Relaxed structures from a DFT study of the fcc Au(111) / fcc Cu(111) junction

They can include metastable forms and reference structures, such as a clean host or a free molecule. Learned potentials proposed many of the starting structures, and made any amorphous part.

The stack (Au15Cu20), relaxed in r2SCAN under constraints:
35
Lattice="5.0542 0 0 -2.5271 4.377 0 0 0 34" pbc="T T F"
Au 3.369 0 6.5
Au 0.842 1.459 6.5
Au -1.685 2.918 6.5
Au 1.685 0 8.88
Au -0.842 1.459 8.88
Au 1.685 2.918 8.88
Au 2.54 1.456 11.244
Au 0.013 2.919 11.244
Au -2.511 4.376 11.245
Au 0.845 1.474 13.623
Au 3.372 2.901 13.623
Au 0.872 4.376 13.625
Au -0.842 4.375 15.944
Au -0.842 1.458 16.08
Au 1.685 2.916 16.077
Cu 4.214 0.002 18.328
Cu 0.419 2.191 18.328
Cu 2.947 2.188 18.328
Cu 1.685 0.002 18.458
Cu 0.411 0.738 20.425
Cu 2.958 0.737 20.426
Cu -0.844 2.909 20.425
Cu 1.684 2.92 20.386
Cu -0.843 1.472 22.491
Cu 1.684 1.475 22.478
Cu -2.11 3.659 22.478
Cu 0.423 3.659 22.478
Cu 1.684 0.019 24.538
Cu 4.211 0.019 24.538
Cu 0.42 2.208 24.538
Cu 2.947 2.208 24.538
Cu 0.42 0.749 26.603
Cu 2.947 0.749 26.603
Cu -0.843 2.937 26.603
Cu 1.684 2.937 26.603

The stack (Au15Cu20), relaxed in r2SCAN under constraints:
35
Lattice="5.0542 0 0 -2.5271 4.377 0 0 0 34" pbc="T T F"
Au 3.369 0 6.5
Au 0.842 1.459 6.5
Au -1.685 2.918 6.5
Au 1.685 0 8.88
Au -0.842 1.459 8.88
Au 1.685 2.918 8.88
Au 0.011 0.012 11.246
Au 2.542 1.467 11.248
Au 0.013 2.926 11.248
Au 3.373 0.006 13.633
Au 0.873 1.481 13.63
Au -1.682 2.956 13.624
Au -0.839 1.492 15.951
Au 1.688 0.028 16.085
Au 1.689 2.948 16.09
Cu 1.695 1.477 18.333
Cu -2.099 3.662 18.338
Cu 0.425 3.66 18.339
Cu -0.834 1.469 18.466
Cu 1.692 0.02 20.394
Cu 4.219 0.005 20.437
Cu 0.439 2.212 20.432
Cu 2.947 2.213 20.433
Cu 0.431 0.759 22.488
Cu 2.953 0.759 22.488
Cu 1.692 2.948 22.5
Cu -0.835 2.952 22.486
Cu -0.835 1.497 24.547
Cu 1.692 1.497 24.547
Cu -2.099 3.685 24.547
Cu 0.429 3.685 24.547
Cu 1.692 0.038 26.612
Cu 4.219 0.038 26.612
Cu 0.429 2.226 26.612
Cu 2.956 2.226 26.612

The stack (Au15Cu20), relaxed in r2SCAN under constraints:
35
Lattice="5.0542 0 0 -2.5271 4.377 0 0 0 34" pbc="T T F"
Au 3.369 0 6.5
Au 0.842 1.459 6.5
Au -1.685 2.918 6.5
Au 1.685 0 8.88
Au -0.842 1.459 8.88
Au 1.685 2.918 8.88
Au 2.534 1.455 11.245
Au 0.007 2.915 11.244
Au -2.52 4.373 11.244
Au 0.837 1.452 13.621
Au 3.37 2.913 13.625
Au 0.842 4.367 13.624
Au 1.673 0.014 16.025
Au 4.175 1.447 16.029
Au 1.675 2.889 16.026
Cu 2.548 1.46 18.248
Cu 0.079 1.46 18.384
Cu -1.262 3.601 18.398
Cu 1.269 3.699 18.395
Cu 0.026 0.003 20.435
Cu 2.542 0.012 20.407
Cu -1.243 2.174 20.405
Cu 1.301 2.194 20.404
Cu 1.288 0.746 22.481
Cu 3.811 0.742 22.481
Cu 0.023 2.931 22.47
Cu 2.552 2.929 22.48
Cu 0.021 1.48 24.535
Cu 2.548 1.48 24.535
Cu -1.243 3.669 24.535
Cu 1.285 3.669 24.535
Cu 0.021 0.021 26.6
Cu 2.548 0.021 26.6
Cu -1.243 2.21 26.6
Cu 1.285 2.21 26.6

The stack (Au15Cu20), relaxed in r2SCAN under constraints:
35
Lattice="5.0542 0 0 -2.5271 4.377 0 0 0 34" pbc="T T F"
Au 3.369 0 6.5
Au 0.842 1.459 6.5
Au -1.685 2.918 6.5
Au 1.685 0 8.88
Au -0.842 1.459 8.88
Au 1.685 2.918 8.88
Au 0.021 0.013 11.244
Au 2.545 1.47 11.244
Au 0.017 2.933 11.244
Au 3.406 0.026 13.624
Au 0.851 1.501 13.622
Au -1.675 2.928 13.623
Au 1.691 0.034 15.942
Au -0.836 1.495 16.082
Au 1.691 2.953 16.077
Cu 4.22 0.04 18.327
Cu 0.424 2.231 18.327
Cu 2.953 2.228 18.327
Cu 1.691 0.042 18.455
Cu 0.417 0.778 20.428
Cu 2.963 0.777 20.428
Cu -0.838 2.95 20.428
Cu 1.689 2.96 20.391
Cu 1.689 0.027 22.489
Cu 4.216 0.024 22.488
Cu 0.427 2.217 22.488
Cu 2.95 2.217 22.488
Cu -0.839 1.482 24.543
Cu 1.688 1.482 24.543
Cu -2.103 3.67 24.543
Cu 0.425 3.67 24.543
Cu 0.425 0.752 26.608
Cu 2.952 0.752 26.608
Cu -0.839 2.941 26.608
Cu 1.688 2.941 26.608

The stack (Au15Cu20), relaxed in r2SCAN under constraints:
35
Lattice="5.0542 0 0 -2.5271 4.377 0 0 0 34" pbc="T T F"
Au 3.369 0 6.5
Au 0.842 1.459 6.5
Au -1.685 2.918 6.5
Au 1.685 0 8.88
Au -0.842 1.459 8.88
Au 1.685 2.918 8.88
Au 0.011 0 11.246
Au 2.539 1.457 11.246
Au 0.009 2.912 11.243
Au 0.863 1.452 13.629
Au 3.363 2.927 13.625
Au 0.836 4.352 13.619
Au 4.199 1.447 15.943
Au 1.675 2.911 16.083
Au -0.851 4.368 16.078
Cu 1.702 1.467 18.328
Cu -2.1 3.658 18.325
Cu 0.433 3.66 18.329
Cu -0.825 1.474 18.457
Cu 1.695 0.009 20.391
Cu 4.223 0.001 20.427
Cu 0.445 2.204 20.43
Cu 2.952 2.204 20.427
Cu 1.698 1.446 22.488
Cu -0.83 1.45 22.489
Cu -2.092 3.639 22.488
Cu 0.431 3.64 22.488
Cu 0.435 0.712 24.542
Cu 2.962 0.712 24.542
Cu -0.829 2.901 24.542
Cu 1.698 2.901 24.542
Cu 0.435 2.171 26.608
Cu 2.962 2.171 26.608
Cu -0.829 4.36 26.608
Cu 1.698 4.36 26.608

The stack (Au15Cu20), relaxed in r2SCAN under constraints:
35
Lattice="5.0542 0 0 -2.5271 4.377 0 0 0 34" pbc="T T F"
Au 3.369 0 6.5
Au 0.842 1.459 6.5
Au -1.685 2.918 6.5
Au 1.685 0 8.88
Au -0.842 1.459 8.88
Au 1.685 2.918 8.88
Au 2.533 1.46 11.243
Au 0.006 2.916 11.243
Au -2.52 4.377 11.254
Au 0.848 1.471 13.642
Au 3.376 2.905 13.642
Au 0.824 4.376 13.633
Au 2.507 4.376 15.977
Au 2.514 1.458 16.103
Au -0.013 2.917 16.107
Cu -1.242 2.179 18.355
Cu 1.283 2.192 18.355
Cu 0.025 4.373 18.358
Cu -2.496 4.373 18.49
Cu 2.544 1.454 20.416
Cu 0.019 1.466 20.457
Cu -1.233 3.635 20.458
Cu 1.273 3.638 20.456
Cu 1.281 0.714 22.511
Cu 3.802 0.715 22.511
Cu 0.015 2.901 22.524
Cu 2.542 2.898 22.511
Cu 1.274 2.165 24.573
Cu 3.801 2.165 24.573
Cu 0.011 4.353 24.573
Cu 2.538 4.353 24.573
Cu 0.011 1.435 26.638
Cu 2.538 1.435 26.638
Cu -1.253 3.624 26.638
Cu 1.274 3.624 26.638

One of the parted halves (Au15), relaxed in r2SCAN with the first 6 atoms held:
15
Lattice="5.0542 0 0 -2.5271 4.377 0 0 0 34" pbc="T T F"
Au 3.369 0 6.5
Au 0.842 1.459 6.5
Au -1.685 2.918 6.5
Au 1.685 0 8.88
Au -0.842 1.459 8.88
Au 1.685 2.918 8.88
Au 0.06 0 11.248
Au 2.587 1.459 11.248
Au 0.06 2.918 11.248
Au 0.963 1.459 13.617
Au -1.564 2.918 13.618
Au 0.963 4.376 13.618
Au 1.835 0 16.023
Au -0.692 1.459 16.023
Au 1.835 2.918 16.023

One of the parted halves (Cu20), relaxed in r2SCAN with the first 8 atoms held:
20
Lattice="5.0542 0 0 -2.5271 4.377 0 0 0 34" pbc="T T F"
Cu 1.684 0.019 24.538
Cu 4.211 0.019 24.538
Cu 0.42 2.208 24.538
Cu 2.947 2.208 24.538
Cu 0.42 0.749 26.603
Cu 2.947 0.749 26.603
Cu -0.843 2.937 26.603
Cu 1.684 2.937 26.603
Cu 1.684 0.013 18.37
Cu 4.211 0.013 18.371
Cu 0.421 2.201 18.37
Cu 2.947 2.201 18.37
Cu 0.419 0.736 20.417
Cu 2.946 0.737 20.417
Cu -0.843 2.925 20.417
Cu 1.684 2.925 20.417
Cu -0.844 1.472 22.478
Cu 1.683 1.472 22.478
Cu -2.107 3.661 22.478
Cu 0.42 3.661 22.478
